Relaxed structures: Cmcm CaTi2O4(001) on Fdd2 Au2O3(100)

5 cells of CaTi2O4(001) on 3 of Au2O3(100), with [3-10] along [011]; the film is strained by +2.1% and −2.4% in the plane and +0.1% along its normal. The learned potential PET-MAD placed the film on the substrate, for up to three pairs of terminations. DFT then relaxed up to 6 Å on each side of the interface, with the rest of the substrate held and the rest of the film rigid, and the same atoms of each slab alone.

The strained slab of Cmcm CaTi2O4(001) alone (15 Ca, 60 O and 30 Ti atoms), relaxed in r2SCAN+rVV10:
105
Lattice="-1.9234 6.4309 0 -11.5404 0 0 0 0 26.88" pbc="T T F"
Ca -2.19 0.04 6.665
O -11.599 0.507 6.747
Ca -7.191 1.327 6.665
O -5.059 1.793 6.747
Ca -12.191 2.613 6.665
O -10.06 3.079 6.747
Ca -5.652 3.899 6.665
O -3.52 4.365 6.747
Ca -10.653 5.185 6.665
O -8.521 5.651 6.747
O -8.975 0.662 7.964
O -2.436 1.948 7.964
O -7.436 3.235 7.964
O -12.437 4.521 7.964
O -5.898 5.807 7.964
Ti -10.968 0.122 8.412
Ti -4.428 1.408 8.412
Ti -9.429 2.694 8.412
Ti -2.89 3.981 8.412
Ti -7.891 5.267 8.412
O -6.23 0.746 9.156
O -11.231 2.032 9.156
O -4.692 3.318 9.156
O -9.692 4.604 9.156
O -3.153 5.891 9.156
Ti -8.076 0.112 9.775
Ti -1.536 1.398 9.775
Ti -6.537 2.684 9.775
Ti -11.538 3.97 9.775
Ti -4.998 5.257 9.775
O -3.498 0.836 10.165
O -8.498 2.122 10.165
O -1.959 3.408 10.165
O -6.96 4.694 10.165
O -11.961 5.981 10.165
Ca -5.241 0.142 11.6
O -0.996 1.075 11.599
Ca -10.242 1.428 11.6
O -5.997 2.361 11.599
Ca -3.702 2.714 11.6
O -10.998 3.648 11.599
Ca -8.703 4 11.6
O -4.458 4.934 11.599
Ca -2.163 5.287 11.6
O -9.459 6.22 11.599
O -3.515 0.84 13.033
O -8.516 2.126 13.033
O -1.977 3.412 13.033
O -6.978 4.698 13.033
O -11.978 5.985 13.033
Ti -8.078 0.107 13.454
Ti -1.539 1.394 13.454
Ti -6.539 2.68 13.454
Ti -11.54 3.966 13.454
Ti -5.001 5.252 13.454
O -6.246 0.758 14.108
O -11.246 2.044 14.108
O -4.707 3.33 14.108
O -9.708 4.617 14.108
O -3.168 5.903 14.108
Ti -10.954 0.123 14.766
Ti -4.415 1.409 14.766
Ti -9.416 2.695 14.766
Ti -2.876 3.981 14.766
Ti -7.877 5.267 14.766
O -8.973 0.68 15.187
O -2.433 1.966 15.187
O -7.434 3.252 15.187
O -12.435 4.538 15.187
O -5.895 5.825 15.187
Ca -2.221 0.078 16.566
O -11.485 0.447 16.611
Ca -7.222 1.364 16.566
O -4.945 1.733 16.611
Ca -12.223 2.65 16.566
O -9.946 3.019 16.611
Ca -5.683 3.937 16.566
O -3.407 4.305 16.611
Ca -10.684 5.223 16.566
O -8.407 5.591 16.611
O -8.997 0.689 17.945
O -2.457 1.975 17.945
O -7.458 3.261 17.945
O -12.459 4.547 17.945
O -5.92 5.833 17.945
Ti -10.993 0.146 18.517
Ti -4.453 1.432 18.517
Ti -9.454 2.718 18.517
Ti -2.915 4.004 18.517
Ti -7.915 5.29 18.517
O -6.319 0.814 19.082
O -11.32 2.1 19.082
O -4.781 3.386 19.082
O -9.782 4.672 19.082
O -3.242 5.958 19.082
Ti -8.213 0.215 19.555
Ti -1.673 1.501 19.555
Ti -6.674 2.787 19.555
Ti -11.675 4.073 19.555
Ti -5.135 5.359 19.555
O -3.424 0.805 20.146
O -8.425 2.091 20.146
O -1.885 3.377 20.146
O -6.886 4.663 20.146
O -11.887 5.949 20.146

The interface (54 Au, 15 Ca, 141 O and 30 Ti atoms), relaxed in r2SCAN+rVV10:
240
Lattice="-1.9234 6.4309 0 -11.5404 0 0 0 0 51.2" pbc="T T F"
Au -11.141 2.209 6.632
Au -7.294 2.209 6.632
Au -3.448 2.209 6.632
O -10.916 4.189 6.842
O -7.07 4.189 6.842
O -3.223 4.189 6.842
O -11.345 0.242 6.983
O -7.499 0.242 6.983
O -3.652 0.242 6.983
O -9.221 2.204 7.179
O -5.374 2.204 7.179
O -1.527 2.204 7.179
Au -9.58 3.916 8.306
Au -5.733 3.916 8.306
Au -1.886 3.916 8.306
Au -8.779 0.557 8.441
Au -4.932 0.557 8.441
Au -1.085 0.557 8.441
O -10.097 5.416 9.5
O -6.25 5.416 9.5
O -2.403 5.416 9.5
O -12.2 3.251 9.73
O -8.353 3.251 9.73
O -4.506 3.251 9.73
O -10.144 1.06 9.914
O -6.297 1.06 9.914
O -2.45 1.06 9.914
Au -12.543 5.862 10.962
Au -8.697 5.862 10.962
Au -4.85 5.862 10.962
Au -9.629 2.636 11.095
Au -5.782 2.636 11.095
Au -1.935 2.636 11.095
O -9.135 4.274 12.151
O -5.288 4.274 12.151
O -1.442 4.274 12.151
O -9.357 0 12.343
O -5.51 0 12.343
O -1.663 0 12.343
O -11.059 2.157 12.535
O -7.212 2.157 12.535
O -3.365 2.157 12.535
Au -11.562 3.803 13.578
Au -7.715 3.803 13.578
Au -3.868 3.803 13.578
Au -10.6 0.588 13.744
Au -6.753 0.588 13.744
Au -2.907 0.588 13.744
O -12.02 5.372 14.787
O -8.173 5.372 14.787
O -4.327 5.372 14.787
O -10.318 3.215 14.979
O -6.472 3.215 14.979
O -2.625 3.215 14.979
O -8.173 1.058 15.17
O -4.327 1.058 15.17
O -0.48 1.058 15.17
Au -10.6 5.843 16.213
Au -6.753 5.843 16.213
Au -2.907 5.843 16.213
Au -11.562 2.628 16.38
Au -7.715 2.628 16.38
Au -3.868 2.628 16.38
O -11.059 4.274 17.422
O -7.212 4.274 17.422
O -3.365 4.274 17.422
O -11.28 0 17.614
O -7.433 0 17.614
O -3.586 0 17.614
O -9.135 2.157 17.806
O -5.288 2.157 17.806
O -1.442 2.157 17.806
Au -9.639 3.803 18.849
Au -5.792 3.803 18.849
Au -1.945 3.803 18.849
Au -8.677 0.588 19.015
Au -4.83 0.588 19.015
Au -0.983 0.588 19.015
O -10.097 5.372 20.058
O -6.25 5.372 20.058
O -2.403 5.372 20.058
O -12.242 3.215 20.25
O -8.395 3.215 20.25
O -4.548 3.215 20.25
O -10.097 1.058 20.441
O -6.25 1.058 20.441
O -2.403 1.058 20.441
Au -12.524 5.843 21.484
Au -8.677 5.843 21.484
Au -4.83 5.843 21.484
Au -9.639 2.628 21.651
Au -5.792 2.628 21.651
Au -1.945 2.628 21.651
O -9.135 4.274 22.693
O -5.288 4.274 22.693
O -1.442 4.274 22.693
O -9.357 0 22.885
O -5.51 0 22.885
O -1.663 0 22.885
O -11.059 2.157 23.077
O -7.212 2.157 23.077
O -3.365 2.157 23.077
Au -11.566 3.817 24.11
Au -7.761 3.799 24.123
Au -3.879 3.801 24.121
Au -10.578 0.568 24.268
Au -6.749 0.577 24.286
Au -2.907 0.603 24.289
O -8.276 5.346 25.265
O -12.015 5.373 25.288
O -4.382 5.386 25.323
O -10.245 3.305 25.442
O -2.62 3.22 25.508
O -6.512 3.259 25.538
O -0.407 1.046 25.689
O -4.229 1.035 25.833
O -8.017 0.981 25.862
Au -2.916 5.84 26.663
Au -10.367 5.707 26.901
Au -6.653 5.847 26.919
Au -11.254 2.443 26.968
Au -7.637 2.607 26.982
Au -3.789 2.595 26.97
O -13.003 6.127 27.949
O -3.299 4.291 27.954
O -10.848 4.077 28.137
O -7.229 4.279 28.055
O -8.847 1.956 28.511
O -5.024 2.092 28.531
Au -1.284 4.236 28.492
Au -8.691 5.301 28.999
Au -4.981 3.844 29.464
O -0.971 2.518 29.687
O -4.513 5.748 29.988
Ti -8.671 1.561 30.143
O -10.142 6.153 30.155
O -10.128 0.871 31.13
O -8.201 3.188 31.132
O -3.228 2.035 31.235
O -1.649 4.699 31.227
O -6.835 5.854 31.261
Ti -3.018 0.114 31.425
Ti -1.309 2.655 31.367
Ti -11.292 5.411 31.505
Ti -6.351 3.834 31.612
O -11.05 3.374 32.214
O -1.152 0.719 32.315
O -6.062 1.972 32.363
O -4.556 4.641 32.44
O -9.508 5.721 32.584
Ti -2.627 5.16 32.749
Ti -5.768 0.105 32.755
Ti -4.16 2.632 32.783
Ti -9.163 3.745 32.778
Ti -10.686 1.411 32.872
O -3.89 0.608 33.316
O -2.235 3.26 33.288
O -7.26 4.389 33.286
O -12.229 5.829 33.257
O -8.901 1.92 33.426
Ca -2.054 1.299 34.569
Ca -7.019 2.538 34.629
Ca -12.04 3.895 34.639
Ca -5.477 5.145 34.634
Ca -10.434 6.407 34.617
O -11.335 1.684 34.737
O -4.713 2.935 34.736
O -3.154 5.52 34.733
O -6.239 0.351 34.754
O -9.741 4.165 34.765
O -3.73 0.582 36.104
O -8.731 1.868 36.104
O -2.192 3.154 36.104
O -7.192 4.44 36.104
O -12.193 5.727 36.104
Ti -5.713 0.024 36.525
Ti -10.714 1.31 36.525
Ti -4.174 2.597 36.525
Ti -9.175 3.883 36.525
Ti -2.635 5.169 36.525
O -1.005 0.66 37.178
O -6.006 1.946 37.178
O -11.007 3.232 37.178
O -4.467 4.519 37.178
O -9.468 5.805 37.178
Ti -2.836 0.011 37.836
Ti -7.837 1.297 37.836
Ti -1.297 2.583 37.836
Ti -6.298 3.869 37.836
Ti -11.299 5.155 37.836
O -9.814 0.741 38.258
O -3.275 2.028 38.258
O -8.275 3.314 38.258
O -1.736 4.6 38.258
O -6.737 5.886 38.258
Ca -11.54 0.044 39.691
O -7.295 0.977 39.691
Ca -5 1.33 39.691
O -0.755 2.263 39.691
Ca -10.001 2.616 39.691
O -5.756 3.549 39.691
Ca -3.461 3.902 39.691
O -10.757 4.835 39.691
Ca -8.462 5.188 39.691
O -4.217 6.122 39.691
O -9.804 0.743 41.117
O -3.265 2.029 41.117
O -8.265 3.316 41.117
O -1.726 4.602 41.117
O -6.727 5.888 41.117
Ti -2.836 0.018 41.506
Ti -7.837 1.304 41.506
Ti -1.297 2.59 41.506
Ti -6.298 3.876 41.506
Ti -11.299 5.162 41.506
O -1 0.655 42.148
O -6.001 1.942 42.148
O -11.001 3.228 42.148
O -4.462 4.514 42.148
O -9.463 5.8 42.148
Ti -5.722 0.019 42.873
Ti -10.723 1.305 42.873
Ti -4.183 2.591 42.873
Ti -9.184 3.877 42.873
Ti -2.644 5.163 42.873
O -3.731 0.562 43.311
O -8.732 1.848 43.311
O -2.193 3.135 43.311
O -7.193 4.421 43.311
O -12.194 5.707 43.311
O -6.336 0.398 44.556
Ca -1.913 1.209 44.557
O -11.337 1.684 44.556
Ca -6.914 2.495 44.557
O -4.797 2.971 44.556
Ca -11.915 3.782 44.557
O -9.798 4.257 44.556
Ca -5.375 5.068 44.557
O -3.258 5.543 44.556
Ca -10.376 6.354 44.557

The strained slab of Cmcm CaTi2O4(001) alone (15 Ca, 60 O and 30 Ti atoms), relaxed in r2SCAN+rVV10:
105
Lattice="-1.9234 6.4309 0 -11.5404 0 0 0 0 26.88" pbc="T T F"
O -9.706 0.691 6.707
O -3.166 1.977 6.707
O -8.167 3.263 6.707
O -1.627 4.55 6.707
O -6.628 5.836 6.707
Ti -2.968 0.108 7.281
Ti -7.969 1.394 7.281
Ti -1.429 2.68 7.281
Ti -6.431 3.967 7.281
Ti -11.432 5.253 7.281
O -1.06 0.702 7.775
O -6.06 1.988 7.774
O -11.062 3.275 7.774
O -4.522 4.56 7.774
O -9.523 5.846 7.775
Ti -5.751 0.046 8.374
Ti -10.751 1.332 8.374
Ti -4.211 2.618 8.374
Ti -9.213 3.904 8.374
Ti -2.673 5.19 8.374
O -3.76 0.589 8.919
O -8.761 1.875 8.919
O -2.221 3.161 8.919
O -7.223 4.447 8.919
O -12.224 5.734 8.919
O -6.253 0.351 10.26
Ca -1.991 1.267 10.303
O -11.254 1.637 10.26
Ca -6.992 2.553 10.303
O -4.714 2.924 10.26
Ca -11.993 3.839 10.303
O -9.715 4.21 10.26
Ca -5.454 5.126 10.303
O -3.175 5.496 10.26
Ca -10.454 6.412 10.303
O -3.731 0.579 11.693
O -8.732 1.865 11.693
O -2.192 3.152 11.693
O -7.193 4.438 11.693
O -12.194 5.724 11.693
Ti -5.713 0.022 12.115
Ti -10.714 1.308 12.115
Ti -4.175 2.594 12.115
Ti -9.176 3.88 12.115
Ti -2.636 5.166 12.115
O -1.005 0.657 12.767
O -6.006 1.944 12.767
O -11.007 3.23 12.767
O -4.467 4.516 12.767
O -9.468 5.802 12.767
Ti -2.836 0.008 13.425
Ti -7.837 1.294 13.425
Ti -1.297 2.58 13.425
Ti -6.298 3.866 13.425
Ti -11.299 5.153 13.425
O -9.815 0.739 13.847
O -3.275 2.025 13.847
O -8.276 3.311 13.847
O -1.736 4.597 13.847
O -6.737 5.883 13.847
Ca -11.54 0.041 15.28
O -7.295 0.974 15.28
Ca -5 1.327 15.28
O -0.756 2.26 15.28
Ca -10.001 2.613 15.28
O -5.757 3.546 15.28
Ca -3.462 3.9 15.28
O -10.757 4.833 15.28
Ca -8.462 5.186 15.28
O -4.218 6.119 15.28
O -9.804 0.74 16.706
O -3.265 2.027 16.706
O -8.266 3.313 16.706
O -1.726 4.599 16.706
O -6.727 5.885 16.706
Ti -2.836 0.015 17.095
Ti -7.837 1.301 17.095
Ti -1.298 2.587 17.095
Ti -6.299 3.873 17.095
Ti -11.299 5.16 17.095
O -1 0.653 17.738
O -6.001 1.939 17.738
O -11.002 3.225 17.738
O -4.462 4.511 17.738
O -9.463 5.797 17.738
Ti -5.722 0.016 18.462
Ti -10.723 1.302 18.462
Ti -4.184 2.588 18.462
Ti -9.184 3.875 18.462
Ti -2.645 5.161 18.462
O -3.732 0.559 18.901
O -8.732 1.846 18.901
O -2.193 3.132 18.901
O -7.194 4.418 18.901
O -12.195 5.704 18.901
O -6.336 0.396 20.145
Ca -1.913 1.207 20.146
O -11.337 1.682 20.145
Ca -6.914 2.493 20.146
O -4.797 2.968 20.145
Ca -11.915 3.779 20.146
O -9.798 4.254 20.145
Ca -5.375 5.065 20.146
O -3.259 5.54 20.145
Ca -10.376 6.351 20.146
